Relaxed structures: Mg(OH)2 on WTeS

In the stack, the two sheets are strained by up to about 3% to share a cell.

The stack (H26Mg13O26S12Te12W12), relaxed in r2SCAN+rVV10:
101
Lattice="11.4263 0 0 -5.7132 9.8955 0 0 0 23.7261" pbc="T T F"
Te 1.904 0 6.981
Te 7.618 -0.001 6.979
Te -0.951 1.65 6.98
Te 4.76 1.648 6.979
Te 1.904 3.299 6.98
Te 7.618 3.299 6.979
Te -0.952 4.948 6.98
Te 4.76 4.949 6.98
Te -3.809 6.598 6.98
Te 1.904 6.597 6.98
Te -0.952 8.245 6.98
Te 4.761 8.247 6.981
W 0.001 0 8.899
W 2.855 1.648 8.897
W 8.571 1.65 8.895
W 0 3.301 8.898
W 5.712 3.299 8.894
W 2.854 4.947 8.898
W -2.856 4.951 8.897
W 0.001 6.597 8.899
W 5.712 6.598 8.898
W -2.856 8.247 8.899
W 2.858 8.244 8.898
W 0.001 9.893 8.896
S 1.904 -0.001 10.395
S 7.621 0.001 10.386
S 4.762 1.646 10.384
S -0.952 1.652 10.39
S 1.902 3.296 10.394
S 7.616 3.301 10.382
S 4.758 4.946 10.387
S -0.954 4.951 10.394
S -3.811 6.599 10.393
S 1.906 6.596 10.396
S -0.949 8.246 10.393
S 4.762 8.246 10.395
H 9.979 0.68 12.748
H 1.63 1.437 12.744
H -0.569 3.724 12.745
H 2.507 4.483 12.744
H -2.769 6.006 12.749
H 0.31 6.767 12.744
H 3.387 7.529 12.745
H 6.462 8.289 12.746
H -1.887 9.048 12.747
H 4.707 2.197 12.754
H 7.779 2.964 12.756
H 5.582 5.245 12.752
H 1.191 9.812 12.754
O 9.973 0.672 13.708
O 1.627 1.439 13.705
O 4.706 2.203 13.715
O 7.781 2.958 13.717
O -0.569 3.719 13.705
O 2.508 4.488 13.705
O 5.59 5.246 13.713
O -2.762 6.004 13.71
O 0.309 6.769 13.705
O 3.387 7.527 13.706
O 6.463 8.289 13.707
O -1.892 9.052 13.707
O 1.182 9.81 13.715
Mg 0.3 0.172 14.718
Mg 3.389 0.924 14.716
Mg 6.468 1.693 14.732
Mg 9.531 2.457 14.716
Mg 1.189 3.214 14.711
Mg 4.268 3.966 14.72
Mg 7.338 4.736 14.738
Mg -1.001 5.506 14.72
Mg 2.075 6.266 14.715
Mg 5.145 7.021 14.734
Mg -3.203 7.78 14.737
Mg -0.135 8.548 14.728
Mg 2.946 9.299 14.73
O 5.144 0.425 15.76
O 8.221 1.183 15.76
O -0.131 1.945 15.755
O 2.947 2.705 15.756
O 6.024 3.468 15.762
O -2.327 4.232 15.759
O 0.75 4.994 15.755
O 3.827 5.751 15.757
O 6.903 6.514 15.76
O -1.447 7.277 15.76
O 1.628 8.035 15.759
O 4.705 8.795 15.759
O -3.647 9.556 15.758
H 5.143 0.424 16.72
H 8.221 1.185 16.721
H -0.129 1.947 16.717
H 2.946 2.707 16.717
H 6.022 3.469 16.722
H -2.325 4.229 16.72
H 0.75 4.99 16.717
H 3.825 5.751 16.718
H 6.902 6.514 16.721
H -1.447 7.274 16.72
H 1.629 8.035 16.719
H 4.705 8.797 16.72
H -3.646 9.559 16.719
